Relaxed surfaces of Te3Li4Cu2 (P-3m1)

Miller indices refer to the conventional cell with roughly a = 4.4 Å, c = 11.0 Å. A slab's termination, or an adsorbate's site, needn't be the most stable one. Unless it was free, the lattice is the bulk crystal's, which may come from another functional.

A (01-11) slab (6 Cu, 12 Li and 9 Te atoms), relaxed in r2SCAN+D4 with the first 9 atoms held:
27
Lattice="4.4401 0 0 -2.22 11.6455 0 0 0 23.3863" pbc="T T F"
Li 2.22 3.938 10.76
Cu 0 7.76 10.781
Li 2.22 11.59 10.799
Te 2.22 1.27 11.693
Te 0 5.248 11.659
Te 2.22 8.937 11.727
Li 0 2.595 12.587
Cu 2.22 6.425 12.606
Li 0 10.246 12.627
Li 0 10.303 7.194
Li 0 2.626 7.253
Te 2.22 11.619 7.931
Te 2.22 3.89 7.994
Te 0 7.708 8.085
Cu 2.22 6.399 8.281
Li 2.22 1.27 8.966
Cu 0 5.183 9.014
Li 2.22 9.05 9.039
Li 0 5.135 14.347
Li 2.22 1.269 14.42
Cu 2.22 9.002 14.373
Cu 0 7.785 15.105
Te 2.22 6.476 15.301
Te 0 10.294 15.392
Te 0 2.566 15.456
Li 2.22 11.559 16.133
Li 2.22 3.882 16.192
